Relaxed crystal structures

Li2MgSnSe4 (I-4), relaxed in HSEsol:
{"group": "I-4", "cell": {"a": 5.929, "c": 11.45}, "sites": [["Li", "2a", 0, 0, 0], ["Li", "2c", 0, 0.5, 0.25], ["Mg", "2b", 0, 0, 0.5], ["Sn", "2d", 0, 0.5, 0.75], ["Se", "8g", 0.2433, 0.2503, 0.8758]]}

Li2BaSiSe4 (I-42m), relaxed in HSEsol:
{"group": "I-42m", "cell": {"a": 6.877, "c": 8.249}, "sites": [["Ba", "2a", 0, 0, 0], ["Si", "2b", 0, 0, 0.5], ["Li", "4d", 0, 0.5, 0.25], ["Se", "8i", 0.1903, 0.1903, 0.342]]}

NaLiAl2Se4 (I-4), relaxed in HSEsol:
{"group": "I-4", "cell": {"a": 6.215, "c": 10.17}, "sites": [["Li", "2a", 0, 0, 0], ["Na", "2c", 0, 0.5, 0.25], ["Al", "2b", 0, 0, 0.5], ["Al", "2d", 0, 0.5, 0.75], ["Se", "8g", 0.2949, 0.2374, 0.1167]]}

KLiAl2Se4 (I-4), relaxed in HSEsol:
{"group": "I-4", "cell": {"a": 6.67, "c": 9.231}, "sites": [["Li", "2a", 0, 0, 0], ["K", "2c", 0, 0.5, 0.25], ["Al", "2b", 0, 0, 0.5], ["Al", "2d", 0, 0.5, 0.75], ["Se", "8g", 0.3153, 0.2272, 0.1047]]}

LiMg2AlSe4 (I-4), relaxed in HSEsol:
{"group": "I-4", "cell": {"a": 5.773, "c": 11.626}, "sites": [["Li", "2a", 0, 0, 0], ["Mg", "2c", 0, 0.5, 0.25], ["Mg", "2b", 0, 0, 0.5], ["Al", "2d", 0, 0.5, 0.75], ["Se", "8g", 0.2609, 0.2325, 0.1287]]}

LiAlSe2 (Pmc21), relaxed in HSEsol:
{"group": "Pmc2_1", "cell": {"a": 3.866, "b": 7.191, "c": 6.506}, "sites": [["Al", "2a", 0, 0.3457, 0], ["Li", "2b", 0.5, 0.8336, 1.001], ["Se", "2a", 0, 0.3484, 0.3666], ["Se", "2b", 0.5, 0.8252, 0.3893]]}

NaAlSe2 (I4/mcm), relaxed in HSEsol:
{"group": "I4/mcm", "cell": {"a": 7.536, "c": 6.288}, "sites": [["Na", "4a", 0, 0, 0.25], ["Al", "4b", 0, 0.5, 0.25], ["Se", "8h", 0.1701, 0.6701, 0]]}

NaLiAl2Se4 (Pm), relaxed in HSEsol:
{"group": "Pm", "cell": {"a": 7.699, "b": 3.88, "c": 6.608, "beta": 88.76}, "sites": [["Al", "1a", 0.3575, 0, 0], ["Al", "1a", 0.6523, 0, 0.4915], ["Li", "1b", 0.8252, 0.5, -0.0111], ["Na", "1b", 0.1517, 0.5, 0.4964], ["Se", "1a", 0.3749, 0, 0.3569], ["Se", "1a", 0.6443, 0, 0.854], ["Se", "1b", 0.8097, 0.5, 0.3768], ["Se", "1b", 0.185, 0.5, 0.9192]]}

NaLiAl2Se4 (Amm2), relaxed in HSEsol:
{"group": "Amm2", "cell": {"a": 3.863, "b": 3.805, "c": 25.262}, "sites": [["Li", "2a", 0, 0, 0], ["Na", "2a", 0, 0, 0.2582], ["Al", "2b", 0.5, 0, 0.6185], ["Al", "2b", 0.5, 0, 0.3794], ["Se", "2b", 0.5, 0, 0.0611], ["Se", "2a", 0, 0, 0.4348], ["Se", "2a", 0, 0, 0.6739], ["Se", "2b", 0.5, 0, 0.8207]]}
